Relaxed structures from a DFT study of gaseous GeMe3(NHMe); name: trimethyl(methylamino)germane

They can include metastable forms and fragments. An ion may have rearranged or come apart. Learned potentials proposed many of the starting structures.

The neutral form of GeMe3(NHMe) (4 C, 1 Ge, 13 H and 1 N atoms, singlet), relaxed in ωB97X-D3(BJ):
19
pbc="F F F"
Ge -0.391 -0.203 0.003
C -0.304 0.14 -1.922
H -1.314 0.286 -2.336
H 0.167 -0.704 -2.448
H 0.284 1.047 -2.129
C -1.343 -1.863 0.359
H -1.387 -2.056 1.441
H -2.373 -1.809 -0.027
H -0.841 -2.714 -0.127
C -1.228 1.315 0.892
H -1.267 1.146 1.978
H -2.254 1.461 0.52
H -0.664 2.242 0.704
C 2.281 0.635 0.481
N 1.295 -0.406 0.735
H 1.856 1.617 0.744
H 3.173 0.495 1.116
H 2.625 0.698 -0.571
H 1.683 -1.328 0.585

The cation of GeMe3(NHMe) (4 C, 1 Ge, 13 H and 1 N atoms, charge +1, doublet), relaxed in ωB97X-D3(BJ):
19
pbc="F F F"
Ge -0.6 -0.183 -0.099
C -0.361 0.213 -1.973
H -1.356 0.36 -2.421
H 0.132 -0.617 -2.498
H 0.216 1.137 -2.121
C -1.331 -1.913 0.328
H -1.273 -2.115 1.408
H -2.393 -1.931 0.039
H -0.817 -2.712 -0.225
C -1.194 1.298 0.988
H -1.15 1.05 2.058
H -2.241 1.515 0.727
H -0.603 2.204 0.795
C 2.298 0.64 0.404
N 1.293 -0.37 0.502
H 1.897 1.559 -0.041
H 2.715 0.847 1.409
H 3.145 0.259 -0.201
H 1.622 -1.242 0.921

The neutral form of GeMe2(NHMe) (3 C, 1 Ge, 10 H and 1 N atoms, doublet), relaxed in ωB97X-D3(BJ):
15
pbc="F F F"
Ge -0.863 -0.083 0.074
C -0.345 -0.528 -1.769
H -1.202 -0.378 -2.444
H 0.476 0.137 -2.083
H -0.013 -1.572 -1.86
C -1.507 1.772 0.169
H -0.755 2.441 -0.28
H -1.674 2.077 1.212
H -2.453 1.88 -0.38
C 1.569 -1.259 1.086
N 0.694 -0.096 1.068
H 2.577 -0.982 1.442
H 1.685 -1.649 0.063
H 1.203 -2.09 1.719
H 0.608 0.328 1.982

The cation of GeMe2(NHMe) (3 C, 1 Ge, 10 H and 1 N atoms, charge +1, singlet), relaxed in ωB97X-D3(BJ):
15
pbc="F F F"
Ge -0.043 -0.023 -0.575
C 0.457 -0.806 -2.241
H 0.885 -0.028 -2.892
H 1.19 -1.611 -2.095
H -0.441 -1.209 -2.736
C -1.279 1.412 -0.328
H -1.684 1.733 -1.297
H -0.769 2.259 0.155
H -2.103 1.082 0.324
C 0.478 -0.256 2.248
N 0.697 -0.683 0.861
H 0.077 -1.087 2.847
H -0.243 0.573 2.277
H 1.421 0.088 2.696
H 1.356 -1.444 0.755

The anion of GeMe2(NHMe) (3 C, 1 Ge, 10 H and 1 N atoms, charge -1, singlet), relaxed in ωB97X-D3(BJ):
15
pbc="F F F"
Ge -0.243 1.101 -0.033
C 0.037 1.024 1.977
H 0.933 1.598 2.273
H -0.835 1.456 2.502
H 0.164 -0.019 2.328
C -1.767 -0.273 -0.048
H -2.689 0.168 0.376
H -2 -0.601 -1.077
H -1.508 -1.169 0.551
C 1.355 -0.487 -1.83
N 1.225 -0.119 -0.434
H 0.501 -1.069 -2.249
H 2.273 -1.081 -2.026
H 1.43 0.431 -2.44
H 1.126 -0.961 0.128
